Relaxed structures from a DFT study of Ir on Ge's site in GeSi3 (P-4m2)

They can include metastable forms and reference structures, such as a clean host or a free molecule. Learned potentials proposed many of the starting structures, and made any amorphous part.

A periodic cell (Ge11IrSi36, charge -1), relaxed in r2SCAN:
48
Lattice="-3.8855 -7.7711 -5.4926 3.8855 -7.7711 5.4926 -7.7711 3.8855 5.4926" pbc="T T T"
Si -1.954 -9.718 -2.707
Si -5.837 -5.81 -2.694
Si -1.945 -5.796 -2.695
Si -1.911 -11.69 -1.41
Si -5.847 -7.762 -1.378
Si -1.926 -7.762 -1.387
Si -5.893 -3.862 -1.365
Si -1.96 -3.846 -1.376
Ge -3.858 -11.676 -0.007
Ge -3.881 -7.757 0.002
Ge 0.006 -7.775 0.011
Ir -11.617 -3.858 0.02
Ge -7.906 -3.874 -0.012
Ge -3.916 -3.865 0.031
Ge -0.014 -3.772 0.029
Si 0.018 -9.768 1.388
Si -3.867 -9.718 1.377
Si -7.814 -5.816 1.398
Si -3.89 -5.826 1.414
Si 0.009 -5.793 1.389
Si -7.813 -1.939 1.393
Si -3.877 -1.918 1.416
Si -0.009 -13.743 1.502
Si -0.013 -1.777 1.458
Si -5.827 -9.72 2.675
Si -1.928 -9.728 2.74
Si -5.856 -5.836 2.736
Si -1.927 -5.828 2.745
Si -5.854 -1.925 2.729
Si -1.944 -1.942 2.787
Si -5.996 -11.667 4
Si -5.827 -7.805 4.056
Si -1.867 -7.784 4.073
Si 2.152 -7.789 4.054
Si -5.838 -3.883 4.068
Si -1.935 -3.902 4.1
Si -5.87 0.027 4.065
Ge -3.855 -7.798 5.443
Ge -7.749 -7.896 5.511
Ge 0.138 -7.785 5.456
Ge -3.895 -3.901 5.477
Ge -3.925 0.019 5.479
Si -3.889 -5.866 6.845
Si -3.896 -1.934 6.846
Si 0.037 -5.851 6.878
Si -5.812 -5.844 8.203
Si -1.936 -5.84 8.164
Si -5.813 -1.951 8.211

A periodic cell (Ge11IrSi36, charge -1, atomic moments summing to 0.9 μB), relaxed in r2SCAN:
48
Lattice="-3.8855 -7.7711 -5.4926 3.8855 -7.7711 5.4926 -7.7711 3.8855 5.4926" pbc="T T T"
Si -1.955 -5.827 -2.753
Si -1.95 -9.711 -2.746
Si -5.822 -5.832 -2.742
Si -1.938 -11.67 -1.418
Si -5.84 -7.768 -1.395
Si -1.932 -7.769 -1.405
Si -5.819 -3.88 -1.402
Si -1.935 -3.872 -1.416
Ge -0.004 -11.738 0.003
Ge -3.88 -7.763 -0.004
Ge 0 -7.772 0.005
Ge -7.771 -3.882 -0.013
Ge -3.874 -3.875 -0.002
Si -0.011 -13.751 1.392
Si -3.885 -9.718 1.387
Si 0.007 -9.746 1.4
Si -7.776 -5.819 1.401
Si -3.884 -5.823 1.397
Si -0.001 -5.798 1.392
Si -7.778 -1.948 1.398
Si -3.879 -1.931 1.396
Si 0.013 -1.797 1.383
Si -5.823 -9.735 2.741
Si -1.942 -9.718 2.742
Si -5.833 -5.835 2.747
Si -1.943 -5.826 2.747
Si 1.932 -5.833 2.741
Si -5.829 -1.936 2.741
Si -1.928 -1.93 2.741
Si -5.869 -11.665 4.125
Si -5.839 -7.791 4.078
Si -1.949 -7.775 4.084
Si 1.988 -7.764 4.122
Si -5.831 -3.885 4.082
Si -1.946 -3.883 4.084
Si -5.828 0.012 4.079
Ge -3.895 -7.779 5.486
Ge 0.008 -7.774 5.471
Ge -3.889 -3.894 5.495
Ge 0.007 -3.894 5.483
Ge -3.895 0 5.506
Ge -7.767 0.075 5.488
Si -3.885 -5.839 6.896
Si 0.006 -5.835 6.886
Si -3.891 -1.949 6.897
Si -5.827 -5.821 8.238
Si -1.932 -5.817 8.231
Ir -3.886 -3.883 10.935

A periodic cell (Ge11IrSi36, charge +1), relaxed in r2SCAN:
48
Lattice="-3.8855 -7.7711 -5.4926 3.8855 -7.7711 5.4926 -7.7711 3.8855 5.4926" pbc="T T T"
Ir -3.878 -7.783 -5.462
Si -5.835 -5.854 -2.757
Si -1.947 -11.666 -1.412
Si -5.829 -7.786 -1.41
Si -1.955 -7.791 -1.412
Si -5.842 -3.899 -1.417
Si -1.968 -3.905 -1.424
Ge -3.893 -7.784 -0.001
Ge -7.795 -3.906 0.01
Ge -3.9 -3.902 -0.004
Si -0.009 -13.633 1.36
Si -3.886 -9.731 1.401
Si 0.006 -9.717 1.421
Si -7.767 -5.852 1.396
Si 0.011 -5.853 1.416
Si -3.879 -5.844 1.393
Si -7.766 -1.951 1.388
Si -3.888 -1.96 1.391
Si -0.01 -1.944 1.355
Si -5.844 -9.717 2.744
Si -1.943 -9.729 2.744
Si -9.718 -5.834 2.718
Si -5.821 -5.838 2.735
Si -1.936 -5.837 2.74
Si -9.714 -1.975 2.714
Si -5.829 -1.962 2.731
Si -1.95 -1.948 2.729
Si -5.907 -11.664 4.124
Si -5.805 -7.779 4.073
Si -1.917 -7.783 4.075
Si 2.028 -7.78 4.145
Si -5.824 -3.9 4.075
Si -1.931 -3.898 4.078
Si -5.826 -0.019 4.065
Ge -7.777 -0.024 5.44
Ge -7.756 -7.777 5.453
Ge -3.861 -7.788 5.48
Ge 0.022 -7.779 5.513
Ge -7.77 -3.9 5.469
Ge -3.88 -3.894 5.478
Ge 0.005 -3.894 5.49
Ge -3.892 -0.009 5.478
Si -3.884 -5.84 6.871
Si -0.01 -5.822 6.902
Si -3.881 -1.952 6.873
Si -5.803 -5.85 8.237
Si -1.971 -5.844 8.237
Si -5.798 -1.94 8.236

A periodic cell (Ge11IrSi36, charge -3), relaxed in r2SCAN:
48
Lattice="-3.8855 -7.7711 -5.4926 3.8855 -7.7711 5.4926 -7.7711 3.8855 5.4926" pbc="T T T"
Si -1.953 -9.733 -2.734
Si -5.806 -5.83 -2.748
Si -1.968 -5.819 -2.735
Si -1.934 -11.705 -1.432
Si -5.841 -7.772 -1.406
Si -1.916 -7.775 -1.412
Si -5.806 -3.883 -1.392
Si -1.903 -3.858 -1.42
Ge -0.026 -11.823 0.028
Ge -7.769 -7.784 0.02
Ge -3.874 -7.779 -0.016
Ge -0.003 -7.784 0.012
Ge -7.756 -3.875 -0.029
Ge -3.854 -3.879 -0.008
Ge 0.018 -3.761 0.025
Si -0.006 -13.88 1.406
Si 0.008 -9.792 1.371
Si -3.891 -9.738 1.377
Si -7.781 -5.816 1.397
Si -3.889 -5.837 1.387
Si -0.01 -5.783 1.363
Si -7.789 -1.959 1.408
Si -3.865 -1.931 1.387
Si 0.044 -1.699 1.385
Si -5.808 -9.778 2.748
Si -1.942 -9.735 2.733
Si 1.925 -9.698 2.733
Si -5.84 -5.854 2.748
Si 1.903 -5.872 2.73
Si -1.951 -5.84 2.737
Si -5.823 -1.938 2.74
Si -1.898 -1.938 2.729
Si -5.864 -11.691 4.145
Si -5.867 -7.819 4.08
Si -1.978 -7.791 4.074
Si 1.974 -7.781 4.097
Si -5.832 -3.894 4.083
Si -1.954 -3.896 4.071
Si -5.823 0.014 4.082
Ge 0.004 -7.805 5.419
Ge -3.919 -7.786 5.485
Ge -3.885 -3.907 5.497
Ge 0.005 -3.923 5.471
Si 0.017 -5.879 6.862
Si -3.885 -5.85 6.908
Si -3.893 -1.963 6.912
Si -1.903 -5.808 8.223
Ir -3.903 -3.895 10.873

A periodic cell (Ge11IrSi36, charge -2, atomic moments summing to 0.5 μB), relaxed in r2SCAN:
48
Lattice="-3.8855 -7.7711 -5.4926 3.8855 -7.7711 5.4926 -7.7711 3.8855 5.4926" pbc="T T T"
Si -1.935 -9.742 -2.707
Si -5.805 -5.833 -2.731
Si -1.94 -5.813 -2.709
Si -1.92 -11.715 -1.419
Si -5.842 -7.774 -1.394
Si -1.921 -7.779 -1.396
Si -5.84 -3.886 -1.382
Si -1.924 -3.85 -1.406
Ge 0.002 -11.814 0.018
Ge -3.879 -7.778 -0.001
Ge 0.004 -7.784 0.006
Ge -7.826 -3.889 -0.027
Ge -3.874 -3.877 0.004
Ge 0.007 -3.764 0.021
Si 0.027 -13.821 1.447
Si 0.002 -9.791 1.361
Si -3.888 -9.738 1.389
Si -7.789 -5.825 1.399
Si -3.885 -5.835 1.398
Si -0.012 -5.785 1.355
Si -7.789 -1.96 1.396
Si -3.855 -1.929 1.394
Si 0.053 -1.746 1.43
Si -5.831 -9.771 2.732
Si -1.935 -9.741 2.735
Si -5.841 -5.851 2.74
Si -1.936 -5.837 2.738
Si -5.825 -1.939 2.726
Si -1.903 -1.942 2.75
Si 2.014 -7.781 4.011
Si -5.965 -11.687 4.135
Si -5.846 -7.819 4.065
Si -1.93 -7.793 4.071
Si -5.829 -3.894 4.071
Si -1.936 -3.9 4.082
Si -5.843 0.012 4.067
Ge 0.064 -7.792 5.433
Ge -3.888 -7.798 5.464
Ir 3.807 -7.778 5.453
Ge -3.884 -3.907 5.482
Ge 0.02 -3.918 5.483
Ge -3.903 -0.003 5.493
Si -3.883 -5.862 6.874
Si 0.027 -5.867 6.879
Si -3.894 -1.953 6.877
Si -5.843 -5.84 8.189
Si -1.926 -5.817 8.212
Si -5.858 -1.96 8.188

A periodic cell (Ge11IrSi36, atomic moments summing to 0.5 μB), relaxed in r2SCAN:
48
Lattice="-3.8855 -7.7711 -5.4926 3.8855 -7.7711 5.4926 -7.7711 3.8855 5.4926" pbc="T T T"
Si -1.957 -9.73 -2.743
Si -5.841 -5.836 -2.73
Si -1.953 -5.833 -2.747
Si -1.924 -11.688 -1.412
Si -5.835 -7.779 -1.4
Si -1.935 -7.782 -1.41
Si -5.879 -3.886 -1.389
Si -1.968 -3.881 -1.404
Ge -3.88 -7.771 -0.008
Ir -11.623 -3.896 0.03
Ge -7.868 -3.893 -0.004
Ge -3.913 -3.887 0.009
Ge -0.011 -3.837 -0.017
Si -0.02 -13.709 1.421
Si 0.016 -9.753 1.404
Si -3.872 -9.725 1.382
Si -7.796 -5.837 1.397
Si -3.886 -5.839 1.402
Si 0.01 -5.824 1.398
Si -7.793 -1.949 1.39
Si -3.884 -1.945 1.403
Si -0.024 -1.864 1.414
Si -5.828 -9.722 2.703
Si -1.933 -9.736 2.74
Si -5.841 -5.846 2.733
Si -1.932 -5.843 2.74
Si -5.844 -1.949 2.727
Si -1.954 -1.959 2.764
Si -5.963 -11.665 4.053
Si -5.81 -7.8 4.063
Si -1.878 -7.792 4.073
Si 2.114 -7.787 4.104
Si -5.831 -3.899 4.067
Si -1.936 -3.914 4.092
Si -5.846 0.002 4.06
Ge -7.747 -7.853 5.482
Ge -3.848 -7.8 5.456
Ge 0.101 -7.793 5.475
Ge -7.766 -3.902 5.486
Ge -3.892 -3.903 5.481
Ge 0.019 -3.904 5.486
Ge -3.906 0.002 5.476
Si -3.886 -5.862 6.859
Si 0.012 -5.848 6.881
Si -3.887 -1.947 6.861
Si -5.805 -5.85 8.223
Si -1.95 -5.844 8.196
Si -5.806 -1.953 8.221

A periodic cell (Ge23IrSi72, charge -1), relaxed in r2SCAN:
96
Lattice="7.7711 0 -10.9852 3.8855 11.6566 -5.4926 7.7711 3.8855 10.9852" pbc="T T T"
Si 9.747 9.757 -13.771
Si 9.711 5.824 -13.721
Si 9.731 7.787 -12.419
Si 9.709 11.671 -12.381
Si 13.6 11.666 -12.384
Ge 7.798 7.763 -11.013
Ge 11.651 7.774 -10.989
Ge 11.656 11.658 -10.981
Ir 7.827 0.199 -10.927
Ge 7.786 3.855 -10.95
Si 7.779 5.82 -9.582
Si 11.651 5.828 -9.585
Si 7.791 9.698 -9.614
Si 11.657 9.717 -9.576
Si 15.549 13.595 -9.58
Si 7.727 1.965 -9.424
Si 5.79 1.998 -8.154
Si 9.712 1.982 -8.182
Si 5.831 5.827 -8.229
Si 9.714 5.832 -8.228
Si 9.712 9.712 -8.234
Si 13.602 9.707 -8.237
Si 13.608 13.596 -8.232
Si 9.734 3.913 -6.852
Si 5.811 7.773 -6.899
Si 9.713 7.772 -6.879
Si 13.598 7.765 -6.893
Si 5.651 11.534 -6.919
Si 9.661 11.657 -6.884
Si 13.592 11.653 -6.887
Si 5.793 3.918 -6.835
Ge 3.884 0 -5.489
Ge 7.769 3.894 -5.476
Ge 11.673 3.897 -5.462
Ge 3.878 7.836 -5.468
Ge 7.757 7.772 -5.492
Ge 11.666 7.757 -5.472
Ge 7.661 11.641 -5.516
Ge 11.63 11.65 -5.495
Ge 15.548 11.656 -5.492
Ge 3.859 3.913 -5.44
Si 3.881 9.909 -4.233
Si 3.869 1.935 -4.068
Si 7.77 1.947 -4.076
Si 7.776 5.837 -4.075
Si 3.869 5.868 -4.072
Si 7.757 9.722 -4.091
Si 11.659 9.712 -4.082
Si 15.548 9.709 -4.093
Si 11.649 13.6 -4.09
Si 15.552 13.61 -4.09
Si 11.693 5.822 -4.042
Si 9.706 9.703 -2.756
Si 5.791 9.753 -2.789
Si 9.692 13.587 -2.762
Si 13.602 13.59 -2.757
Si 5.82 1.941 -2.738
Si 5.822 5.838 -2.743
Si 9.727 5.821 -2.734
Si 13.652 5.787 -2.701
Si 13.61 9.69 -2.746
Si 13.822 3.805 -1.355
Si 1.938 3.861 -1.396
Si 5.835 3.892 -1.397
Si 9.773 3.883 -1.387
Si 5.81 7.8 -1.423
Si 9.723 7.77 -1.398
Si 13.629 7.753 -1.385
Si 9.711 11.646 -1.414
Si 13.615 11.644 -1.416
Ge 3.885 3.874 0.004
Ge 7.799 3.884 -0.005
Ge 11.775 3.876 -0.02
Ge 7.764 7.78 -0.017
Ge 11.672 7.758 0.001
Ge 7.771 11.65 -0.001
Ge 11.663 11.636 -0.025
Si 3.845 1.928 1.402
Si 7.771 5.834 1.396
Si 11.682 5.817 1.406
Si 7.779 9.711 1.407
Si 11.666 9.708 1.4
Si 11.66 13.574 1.375
Si 5.826 5.822 2.739
Si 9.725 5.822 2.732
Si 9.724 9.703 2.747
Si 9.727 13.582 2.731
Si 13.622 13.56 2.684
Si 5.824 3.879 4.085
Si 9.716 3.881 4.082
Si 9.724 7.764 4.091
Si 9.725 11.649 4.087
Ge 7.772 3.873 5.482
Ge 7.776 7.763 5.484
Si 7.776 5.826 6.886
Si 9.689 5.78 8.26

A periodic cell (Ge23IrSi72, charge -1), relaxed in r2SCAN:
96
Lattice="7.7711 0 -10.9852 3.8855 11.6566 -5.4926 7.7711 3.8855 10.9852" pbc="T T T"
Si 9.707 5.818 -13.717
Si 9.741 9.74 -13.745
Si 9.722 7.778 -12.41
Si 9.704 11.663 -12.371
Si 13.602 11.662 -12.377
Ir 7.83 0.166 -10.959
Ge 7.789 7.743 -10.998
Ge 11.65 7.772 -10.984
Ge 7.769 11.655 -10.971
Ge 11.656 11.66 -10.977
Ge 7.777 3.8 -10.935
Si 7.774 5.8 -9.58
Si 11.652 5.824 -9.582
Si 7.792 9.683 -9.603
Si 11.654 9.715 -9.575
Si 15.545 13.59 -9.583
Si 7.733 1.887 -9.409
Si 9.719 1.977 -8.174
Si 5.831 5.835 -8.227
Si 9.713 5.837 -8.228
Si 9.711 9.717 -8.229
Si 13.6 9.715 -8.238
Si 5.792 1.988 -8.148
Si 5.664 11.571 -6.966
Si 9.731 3.916 -6.855
Si 5.811 7.778 -6.899
Si 9.715 7.774 -6.883
Si 13.597 7.768 -6.898
Si 9.66 11.66 -6.885
Si 13.591 11.655 -6.89
Si 5.8 3.926 -6.845
Ge 3.868 3.928 -5.456
Ge 7.768 3.897 -5.473
Ge 11.672 3.898 -5.462
Ge 7.759 7.773 -5.492
Ge 11.663 7.762 -5.479
Ge 3.881 7.867 -5.473
Ge 7.652 11.648 -5.523
Ge 11.63 11.653 -5.492
Ge 15.548 11.659 -5.492
Si 3.875 9.929 -4.173
Si 7.774 1.944 -4.077
Si 3.883 1.957 -4.08
Si 7.777 5.835 -4.074
Si 11.685 5.826 -4.053
Si 3.872 5.885 -4.074
Si 7.749 9.721 -4.095
Si 11.658 9.707 -4.083
Si 15.547 9.706 -4.096
Si 11.654 13.595 -4.088
Si 15.56 13.608 -4.091
Si 5.794 9.748 -2.768
Si 9.7 9.708 -2.757
Si 13.61 13.593 -2.753
Si 5.825 1.949 -2.737
Si 9.723 1.946 -2.738
Si 5.825 5.844 -2.741
Si 9.727 5.826 -2.733
Si 13.641 5.802 -2.722
Si 13.611 9.692 -2.742
Si 13.817 3.826 -1.392
Si 1.931 3.855 -1.396
Si 5.834 3.894 -1.397
Si 9.774 3.884 -1.386
Si 13.624 7.747 -1.386
Si 5.814 7.794 -1.415
Si 9.716 7.772 -1.398
Si 9.708 11.646 -1.415
Si 13.613 11.642 -1.414
Ge 3.882 3.875 0.005
Ge 7.799 3.884 -0.002
Ge 11.782 3.878 -0.024
Ge 7.761 7.775 -0.004
Ge 11.666 7.759 0.003
Ge 7.772 11.649 0.003
Ge 11.659 11.637 -0.027
Si 3.847 1.924 1.401
Si 7.777 5.826 1.401
Si 11.686 5.811 1.403
Si 7.778 9.708 1.409
Si 11.666 9.706 1.399
Si 11.661 13.569 1.371
Si 5.808 1.935 2.733
Si 5.828 5.824 2.743
Si 9.732 5.823 2.736
Si 9.724 9.714 2.748
Si 9.727 13.588 2.722
Si 13.619 13.559 2.683
Si 5.822 3.878 4.086
Si 9.719 3.879 4.084
Si 9.726 7.768 4.083
Si 9.726 11.658 4.083
Ge 7.772 3.875 5.482
Ge 7.776 7.768 5.477
Si 7.775 5.828 6.877
Si 9.701 5.8 8.233

A periodic cell (Ge23IrSi72, charge +1), relaxed in r2SCAN:
96
Lattice="7.7711 0 -10.9852 3.8855 11.6566 -5.4926 7.7711 3.8855 10.9852" pbc="T T T"
Si 9.723 7.777 -12.399
Si 9.714 11.656 -12.387
Si 13.607 11.659 -12.38
Ge 11.653 7.772 -10.987
Ge 11.659 11.655 -10.987
Si 7.773 1.887 -9.624
Si 7.775 5.818 -9.583
Si 11.659 5.823 -9.591
Si 7.773 9.716 -9.58
Si 11.654 9.713 -9.585
Si 15.541 13.61 -9.579
Si 9.722 1.925 -8.25
Si 9.718 5.824 -8.248
Si 9.713 9.704 -8.237
Si 13.597 9.713 -8.243
Si 13.602 13.595 -8.236
Si 5.836 3.88 -6.903
Si 9.703 3.883 -6.905
Si 5.836 7.759 -6.903
Si 9.716 7.759 -6.892
Si 13.602 7.771 -6.902
Si 5.772 11.651 -6.861
Si 9.702 11.653 -6.909
Si 13.589 11.651 -6.899
Ge 7.769 3.878 -5.495
Ge 11.66 3.877 -5.509
Ge 7.773 7.767 -5.495
Ge 11.667 7.766 -5.493
Ge 7.757 11.655 -5.483
Ge 11.643 11.656 -5.494
Ge 15.536 11.653 -5.499
Si 3.886 1.935 -4.083
Si 7.774 1.938 -4.092
Si 3.891 5.834 -4.09
Si 7.778 5.823 -4.098
Si 11.653 5.812 -4.096
Si 7.774 9.707 -4.094
Si 11.654 9.711 -4.098
Si 15.541 9.711 -4.097
Si 3.892 9.768 -4.133
Si 11.654 13.598 -4.095
Si 15.538 13.59 -4.094
Si 5.836 5.83 -2.755
Si 5.838 9.731 -2.754
Si 9.717 9.713 -2.751
Si 13.598 9.716 -2.758
Si 13.595 13.599 -2.751
Si 17.481 13.619 -2.763
Si 5.83 1.946 -2.746
Si 9.719 5.829 -2.748
Si 13.613 5.833 -2.748
Si 9.716 13.598 -2.749
Si 1.951 3.89 -1.409
Si 5.838 3.89 -1.406
Si 9.726 3.885 -1.415
Si 13.654 3.888 -1.367
Si 5.816 7.77 -1.413
Si 9.715 7.773 -1.408
Si 13.591 7.775 -1.413
Si 9.714 11.655 -1.41
Si 13.597 11.655 -1.412
Ge 3.892 3.883 -0.006
Ge 7.785 3.886 -0.001
Ge 11.67 3.883 0.015
Ir 15.539 3.888 -0.004
Ge 7.769 7.775 -0.015
Ge 11.655 7.771 -0.002
Ge 15.54 7.759 -0.026
Ge 7.785 11.659 0.009
Ge 11.656 11.653 -0.007
Ge 15.537 11.655 -0.012
Si 3.89 1.943 1.399
Si 7.765 5.831 1.392
Si 11.651 5.83 1.4
Si 7.767 9.709 1.397
Si 11.651 9.714 1.396
Si 11.654 13.595 1.394
Si 5.828 5.831 2.739
Si 9.707 5.83 2.739
Si 13.591 5.811 2.734
Si 9.71 9.71 2.738
Si 13.595 9.703 2.733
Si 13.582 13.588 2.749
Si 9.729 13.595 2.752
Si 5.832 3.887 4.078
Si 9.707 3.886 4.08
Si 9.712 7.771 4.082
Si 9.707 11.651 4.083
Ge 7.769 3.883 5.489
Ge 11.649 3.885 5.488
Ge 7.771 7.771 5.487
Ge 11.649 7.767 5.486
Ge 11.658 11.667 5.469
Si 7.771 5.827 6.886
Si 9.696 5.832 8.245
Si 9.712 9.719 8.229

A periodic cell (Ge23IrSi72, atomic moments summing to 0.5 μB), relaxed in r2SCAN:
96
Lattice="7.7711 0 -10.9852 3.8855 11.6566 -5.4926 7.7711 3.8855 10.9852" pbc="T T T"
Si 9.721 7.769 -12.401
Si 9.712 11.657 -12.384
Si 13.603 11.656 -12.38
Ir 7.8 0.066 -10.975
Ge 7.769 3.838 -10.977
Ge 11.652 7.771 -10.986
Ge 7.77 11.651 -10.983
Ge 11.656 11.656 -10.983
Si 7.777 5.806 -9.582
Si 11.654 5.821 -9.59
Si 7.781 9.695 -9.596
Si 11.656 9.714 -9.582
Si 15.544 13.599 -9.582
Si 7.752 1.887 -9.526
Si 9.718 1.946 -8.215
Si 5.811 1.957 -8.203
Si 9.717 5.826 -8.238
Si 9.713 9.71 -8.238
Si 13.6 9.711 -8.242
Si 13.606 13.594 -8.233
Si 5.82 3.901 -6.876
Si 9.717 3.894 -6.883
Si 5.83 7.765 -6.903
Si 9.712 7.766 -6.892
Si 13.597 7.767 -6.902
Si 5.725 11.611 -6.919
Si 13.588 11.649 -6.893
Si 9.683 11.654 -6.897
Ge 7.77 3.884 -5.486
Ge 11.666 3.886 -5.489
Ge 3.888 7.822 -5.497
Ge 7.768 7.767 -5.491
Ge 11.661 7.761 -5.49
Ge 7.707 11.649 -5.505
Ge 11.636 11.651 -5.492
Ge 15.542 11.654 -5.498
Si 3.886 1.946 -4.09
Si 7.774 1.939 -4.084
Si 7.775 5.825 -4.085
Si 11.666 5.818 -4.078
Si 3.883 5.859 -4.084
Si 7.763 9.715 -4.094
Si 11.658 9.705 -4.092
Si 15.546 9.708 -4.098
Si 3.88 9.837 -4.149
Si 11.652 13.597 -4.094
Si 15.548 13.598 -4.096
Si 5.818 9.734 -2.761
Si 9.711 9.709 -2.757
Si 13.606 9.704 -2.753
Si 9.703 13.593 -2.757
Si 13.601 13.596 -2.757
Si 17.491 13.614 -2.759
Si 5.826 1.941 -2.745
Si 1.941 5.821 -2.745
Si 5.829 5.834 -2.746
Si 9.722 5.826 -2.742
Si 13.625 5.815 -2.74
Si 1.939 3.87 -1.4
Si 5.838 3.887 -1.405
Si 9.748 3.882 -1.404
Si 13.728 3.857 -1.38
Si 5.817 7.779 -1.411
Si 9.72 7.772 -1.406
Si 13.606 7.76 -1.405
Si 9.71 11.649 -1.414
Si 13.603 11.65 -1.417
Ge 3.889 3.876 -0.003
Ge 7.792 3.885 -0.003
Ge 11.721 3.881 -0.005
Ge 7.771 7.772 -0.013
Ge 11.663 7.762 -0.001
Ge 11.657 11.642 -0.018
Ge 15.545 11.637 -0.015
Ge 7.777 11.653 0.004
Si 3.867 1.931 1.397
Si 7.768 5.828 1.395
Si 11.668 5.821 1.403
Si 7.773 9.706 1.4
Si 11.656 9.707 1.397
Si 11.659 13.581 1.382
Si 5.825 5.826 2.738
Si 9.717 5.821 2.735
Si 9.716 9.709 2.744
Si 13.598 9.709 2.741
Si 9.729 13.592 2.736
Si 13.602 13.573 2.715
Si 5.829 3.881 4.079
Si 9.714 3.88 4.084
Si 9.716 7.764 4.081
Si 9.718 11.654 4.082
Ge 7.77 3.877 5.486
Ge 7.771 7.768 5.481
Ge 11.643 7.794 5.503
Si 7.774 5.827 6.88
Si 9.702 5.819 8.233

A periodic cell (Ge11IrSi36, charge +1), relaxed in HSE06:
48
Lattice="-3.8855 -7.7711 -5.4926 3.8855 -7.7711 5.4926 -7.7711 3.8855 5.4926" pbc="T T T"
Ir -3.878 -7.783 -5.462
Si -5.835 -5.854 -2.757
Si -1.947 -11.666 -1.412
Si -5.829 -7.786 -1.41
Si -1.955 -7.791 -1.412
Si -5.842 -3.899 -1.417
Si -1.968 -3.905 -1.424
Ge -3.893 -7.784 -0.001
Ge -7.795 -3.906 0.01
Ge -3.9 -3.902 -0.004
Si -0.009 -13.633 1.36
Si -3.886 -9.731 1.401
Si 0.006 -9.717 1.421
Si -7.767 -5.852 1.396
Si 0.011 -5.853 1.416
Si -3.879 -5.844 1.393
Si -7.766 -1.951 1.388
Si -3.888 -1.96 1.391
Si -0.01 -1.944 1.355
Si -5.844 -9.717 2.744
Si -1.943 -9.729 2.744
Si -9.718 -5.834 2.718
Si -5.821 -5.838 2.735
Si -1.936 -5.837 2.74
Si -9.714 -1.975 2.714
Si -5.829 -1.962 2.731
Si -1.95 -1.948 2.729
Si -5.907 -11.664 4.124
Si -5.805 -7.779 4.073
Si -1.917 -7.783 4.075
Si 2.028 -7.78 4.145
Si -5.824 -3.9 4.075
Si -1.931 -3.898 4.078
Si -5.826 -0.019 4.065
Ge -7.777 -0.024 5.44
Ge -7.756 -7.777 5.453
Ge -3.861 -7.788 5.48
Ge 0.022 -7.779 5.513
Ge -7.77 -3.9 5.469
Ge -3.88 -3.894 5.478
Ge 0.005 -3.894 5.49
Ge -3.892 -0.009 5.478
Si -3.884 -5.84 6.871
Si -0.01 -5.822 6.902
Si -3.881 -1.952 6.873
Si -5.803 -5.85 8.237
Si -1.971 -5.844 8.237
Si -5.798 -1.94 8.236

A periodic cell (Ge11IrSi36, net moment 1 μB), relaxed in HSE06:
48
Lattice="-3.8855 -7.7711 -5.4926 3.8855 -7.7711 5.4926 -7.7711 3.8855 5.4926" pbc="T T T"
Si -1.946 -9.721 -2.74
Si -5.842 -5.841 -2.728
Si -1.943 -5.839 -2.745
Si -1.931 -11.681 -1.412
Si -5.839 -7.781 -1.394
Si -1.939 -7.78 -1.398
Si -5.872 -3.89 -1.392
Si -1.969 -3.888 -1.401
Ge -3.886 -7.776 -0.003
Ir -11.622 -3.894 0.021
Ge -7.859 -3.895 -0.007
Ge -3.913 -3.89 0.012
Ge -0.014 -3.836 -0.015
Si -0.016 -13.702 1.426
Si 0.018 -9.753 1.402
Si -3.872 -9.728 1.383
Si -7.79 -5.838 1.39
Si -3.885 -5.842 1.4
Si 0.013 -5.823 1.399
Si -7.788 -1.951 1.382
Si -3.885 -1.945 1.399
Si -0.019 -1.864 1.42
Si -5.832 -9.719 2.7
Si -1.932 -9.737 2.739
Si -5.84 -5.84 2.734
Si -1.931 -5.84 2.74
Si -5.844 -1.95 2.727
Si -1.957 -1.955 2.763
Si -5.949 -11.667 4.042
Si -5.813 -7.797 4.061
Si -1.886 -7.792 4.073
Si 2.098 -7.79 4.101
Si -5.83 -3.895 4.073
Si -1.934 -3.909 4.091
Si -5.848 -0.002 4.065
Ge -7.751 -7.851 5.476
Ge -3.855 -7.798 5.457
Ge 0.088 -7.787 5.481
Ge -7.765 -3.9 5.489
Ge -3.888 -3.905 5.478
Ge 0.015 -3.904 5.488
Ge -3.909 -0.001 5.477
Si -3.887 -5.861 6.855
Si 0.011 -5.844 6.883
Si -3.888 -1.949 6.855
Si -5.803 -5.857 8.224
Si -1.953 -5.851 8.196
Si -5.802 -1.95 8.224

A periodic cell (Ge11IrSi36, charge -1), relaxed in HSE06:
48
Lattice="-3.8855 -7.7711 -5.4926 3.8855 -7.7711 5.4926 -7.7711 3.8855 5.4926" pbc="T T T"
Si -1.953 -9.721 -2.704
Si -5.85 -5.801 -2.689
Si -1.948 -5.79 -2.696
Si -1.914 -11.697 -1.407
Si -5.843 -7.76 -1.382
Si -1.921 -7.758 -1.394
Si -5.913 -3.856 -1.354
Si -1.951 -3.84 -1.374
Ge -3.861 -11.673 -0.002
Ge 0.004 -7.774 0.018
Ge -3.874 -7.749 -0.004
Ir -11.612 -3.855 0.027
Ge -7.936 -3.872 -0.014
Ge -3.919 -3.866 0.017
Ge -0.005 -3.749 0.03
Si 0.018 -9.778 1.38
Si -3.861 -9.707 1.373
Si -7.814 -5.813 1.397
Si -3.889 -5.82 1.409
Si 0.005 -5.78 1.38
Si -7.812 -1.94 1.394
Si -3.874 -1.926 1.412
Si -0.019 -13.756 1.516
Si -0.015 -1.76 1.469
Si -5.821 -9.718 2.675
Si -1.924 -9.724 2.742
Si -5.855 -5.841 2.737
Si -1.928 -5.834 2.747
Si -5.851 -1.927 2.728
Si -1.948 -1.948 2.793
Si -6.014 -11.669 3.985
Si 2.174 -7.792 4.048
Si -5.828 -7.807 4.064
Si -1.856 -7.785 4.086
Si -5.844 -3.885 4.067
Si -1.942 -3.909 4.107
Si -5.862 0.028 4.064
Ge -3.852 -7.799 5.444
Ge 0.164 -7.798 5.448
Ge -7.753 -7.916 5.514
Ge -3.904 -3.9 5.481
Ge -3.919 0.019 5.481
Si -3.887 -5.867 6.845
Si 0.038 -5.864 6.863
Si -3.895 -1.934 6.851
Si -5.814 -5.842 8.2
Si -1.931 -5.84 8.158
Si -5.818 -1.956 8.209
